Relaxed point defects in LaInO3 (Pnma)

Each is one defect in a periodic cell, named by the atoms that it adds and removes. Nearby atoms may have rearranged, and its site needn't be the most stable one. Unless it was free, the lattice is the bulk crystal's, which may come from another functional.

One interstitial Br atom (BrIn16La16O48, net moment 1 μB), relaxed in r2SCAN with the lattice free:
81
Lattice="0.0698 0.0216 11.5817 5.8682 8.3656 -5.7388 -0.0573 16.7938 0.0314" pbc="T T T"
O 4.67 12.011 -4.059
O 4.594 17.218 -4.1
O 4.597 20.348 -4.109
O 4.81 8.733 -3.978
In 2.971 12.559 -2.861
La 5.588 14.677 -2.836
La 5.564 23.118 -2.79
O 2.705 10.486 -2.28
O 2.598 18.833 -2.259
O 4.092 21.482 -1.257
O 4.092 7.94 -1.231
O 4.196 13.175 -1.187
O 4.108 16.299 -1.12
La 2.499 6.292 -0.733
O 5.608 18.883 -0.672
O 5.62 10.489 -0.635
La 2.621 14.705 -0.088
In 5.825 8.379 0.035
In 5.787 20.967 -0.012
La 3.186 10.473 0.075
La 3.214 18.704 0.072
O 0.26 6.239 0.527
O 0.099 14.617 0.615
O 1.703 9.005 1.136
O 1.717 17.137 1.121
O 1.688 3.408 1.151
O 1.742 12.076 1.175
O 4.605 9.115 1.705
O 4.677 17.193 1.724
O 4.595 20.294 1.668
O 4.774 12.241 1.768
Br 3.091 6.282 2.019
O 3.169 14.669 2.256
La 0.264 10.407 2.726
La 0.261 1.992 2.771
In 2.914 12.624 2.892
La 5.539 14.66 2.852
In 2.908 16.721 2.895
In 2.905 20.648 2.929
In 3.012 8.638 3.129
O 2.641 10.629 3.578
O 2.611 18.717 3.621
O 0.982 8.092 3.743
O 1.282 4.704 3.991
O 1.186 13.188 4.079
O 1.13 16.285 4.073
O 4.543 7.511 4.231
O 4.21 21.279 4.536
O 4.12 16.248 4.641
O 4.1 13.041 4.696
O 5.571 10.409 5.081
O 5.657 18.809 5.177
O 3.036 8.398 5.491
In 0.059 4.213 5.694
La 2.893 6.054 5.702
In 5.872 8.34 5.739
In 0.117 8.417 5.697
La 2.616 14.689 5.692
La 3.17 10.747 5.906
La 3.256 18.755 5.919
O 0.448 6.346 6.335
O 0.2 14.721 6.385
O 1.856 3.677 6.84
O 1.657 12.27 7.04
O 1.67 17.273 7.005
O 1.59 9.218 7.083
O 3.181 14.675 8.045
O 3.198 6.282 8.121
La 0.317 2.185 8.505
In 2.989 8.48 8.523
La 0.256 10.482 8.575
In 2.976 20.879 8.636
La 0.056 14.557 8.737
In 2.968 16.77 8.701
O 1.172 4.631 9.691
O 1.174 7.898 9.688
O 1.335 16.169 9.926
O 1.351 13.061 9.954
In 0.078 4.15 11.53
In 0.062 8.369 11.529
In 0.058 12.532 11.574
